Relaxed point defects in VTaMo4 (Cmmm)

Each is one defect in a periodic cell, named by the atoms that it adds and removes. Nearby atoms may have rearranged, and its site needn't be the most stable one. Unless it was free, the lattice is the bulk crystal's, which may come from another functional.

One Ta vacancy (Mo32Ta7V8), relaxed in r2SCAN:
47
Lattice="-6.6694 -4.7321 -4.4419 -8.8926 0 4.4419 -2.2231 4.7321 -8.8838" pbc="T T T"
Ta -11.1 0.005 -11.1
V -13.338 -0.004 -8.89
V -8.893 0.004 -8.878
Mo -11.116 1.604 -8.884
Mo -6.672 1.555 -8.933
Mo -4.452 3.116 -8.884
Mo -13.385 -1.562 -6.665
Mo -8.885 -1.597 -6.672
Ta -11.132 -0.005 -6.667
Ta -6.667 0.002 -6.681
Mo -13.387 1.554 -6.661
Mo -8.889 1.594 -6.666
Mo -4.449 1.598 -6.67
Mo -11.113 3.134 -6.655
Mo -6.673 3.138 -6.66
Mo -2.175 3.178 -6.664
Mo -15.561 -1.555 -4.497
Mo -13.352 -3.118 -4.449
Mo -8.887 -3.133 -4.435
Mo -11.122 -1.599 -4.449
Mo -6.656 -1.614 -4.435
V -13.328 0.001 -4.438
V -8.89 0.018 -4.448
V -4.44 -0.016 -4.444
Mo -11.11 1.616 -4.441
Mo -6.682 1.611 -4.437
Mo -2.21 1.611 -4.449
Mo -4.447 3.128 -4.442
Mo -8.89 3.177 -4.393
Mo -6.623 -3.171 -2.219
Mo -15.553 -3.135 -2.217
Mo -11.123 -3.135 -2.212
Mo -13.348 -1.598 -2.225
Mo -8.89 -1.587 -2.219
Mo -4.445 -1.627 -2.217
Ta -11.118 0.012 -2.224
Ta -6.669 0 -2.221
Ta -2.221 -0.012 -2.217
Mo -8.894 1.627 -2.225
Mo -4.449 1.587 -2.222
Mo -11.129 -1.611 0.007
Mo -6.657 -1.611 -0.005
V -8.899 0.016 0.002
V -4.449 -0.018 0.006
V -0.011 -0.001 -0.004
Mo -13.34 -3.177 0.056
Ta -6.671 -0.002 2.239

One V vacancy (Mo32Ta8V7), relaxed in r2SCAN:
47
Lattice="-6.6694 -4.7321 -4.4419 -8.8926 0 4.4419 -2.2231 4.7321 -8.8838" pbc="T T T"
Ta -11.137 0.055 -11.185
V -13.33 0.008 -8.899
V -8.917 0.001 -8.896
Mo -11.122 1.603 -8.906
Mo -6.691 1.602 -8.89
Mo -4.458 3.118 -8.887
Mo -13.339 -1.585 -6.659
Ta -15.558 0.009 -6.659
Ta -11.113 -0.002 -6.659
Ta -6.686 0.002 -6.658
Mo -13.339 1.609 -6.671
Mo -8.9 1.599 -6.666
Mo -4.455 1.608 -6.662
Mo -11.132 3.148 -6.672
Mo -2.237 3.148 -6.659
Mo -6.667 3.153 -6.672
Mo -8.901 -1.6 -6.627
Mo -4.445 3.147 -4.45
Mo -6.686 -4.713 -4.446
Mo -13.347 -3.121 -4.439
Mo -15.575 -1.59 -4.441
Mo -11.071 -1.626 -4.444
Mo -6.71 -1.599 -4.443
V -13.342 0.008 -4.44
V -8.894 0.001 -4.441
V -4.447 0.006 -4.431
Mo -11.121 1.584 -4.443
Mo -6.663 1.606 -4.439
Mo -2.234 1.603 -4.424
Mo -8.89 3.128 -4.445
Mo -8.905 -1.601 -2.261
Mo -15.569 -3.124 -2.215
Mo -11.127 -3.122 -2.228
Mo -6.672 -3.123 -2.234
Mo -13.341 -1.574 -2.225
Mo -4.446 -1.571 -2.222
Ta -11.114 0.001 -2.226
Ta -6.688 0 -2.223
Mo -8.905 1.598 -2.217
Mo -4.464 1.609 -2.215
Ta -2.244 0.058 -2.149
Mo -13.332 -3.118 -0.006
Mo -11.115 -1.586 0.003
Mo -6.689 -1.597 -0.007
V -8.916 0.008 0.008
V -4.457 0.009 -0.006
Ta -6.667 0.005 2.206

One Mo vacancy (Mo31Ta8V8), relaxed in r2SCAN:
47
Lattice="-6.6694 -4.7321 -4.4419 -8.8926 0 4.4419 -2.2231 4.7321 -8.8838" pbc="T T T"
Ta -11.106 0.007 -11.114
V -13.338 0.006 -8.887
V -8.874 0.005 -8.869
Mo -11.106 1.598 -8.887
Mo -6.677 1.591 -8.873
Mo -4.456 3.134 -8.888
Mo -13.345 -1.602 -6.657
Ta -15.571 0.01 -6.667
Ta -11.117 0.001 -6.654
Mo -13.345 1.592 -6.67
Mo -8.884 1.586 -6.655
Mo -4.456 1.585 -6.652
Mo -11.109 3.142 -6.669
Mo -6.668 3.132 -6.665
Mo -2.222 3.142 -6.662
Mo -8.9 -1.6 -6.65
Ta -6.669 -0.055 -6.555
Mo -13.344 -3.138 -4.451
V -6.67 -4.721 -4.446
Mo -8.846 -3.1 -4.443
Mo -15.56 -1.596 -4.421
Mo -11.119 -1.601 -4.437
V -13.36 -0.001 -4.426
V -8.899 0 -4.439
V -4.436 0.002 -4.44
Mo -11.124 1.615 -4.44
Mo -6.667 1.631 -4.44
Mo -2.209 1.605 -4.437
Mo -8.896 3.146 -4.442
Mo -4.431 3.139 -4.437
Mo -6.668 -3.123 -2.255
Ta -6.666 -0.056 -2.324
Mo -15.556 -3.124 -2.188
Mo -11.118 -3.148 -2.223
Mo -13.334 -1.601 -2.216
Mo -8.893 -1.6 -2.231
Mo -4.435 -1.6 -2.228
Ta -11.114 0.004 -2.222
Ta -2.211 0.009 -2.219
Mo -8.881 1.586 -2.226
Mo -4.453 1.579 -2.22
Mo -13.389 -3.097 -0.001
Mo -11.113 -1.6 -0.005
Mo -6.664 -1.596 -0.021
V -8.875 -0.001 -0.014
V -4.46 0.001 -0.015
Ta -6.676 0.006 2.222
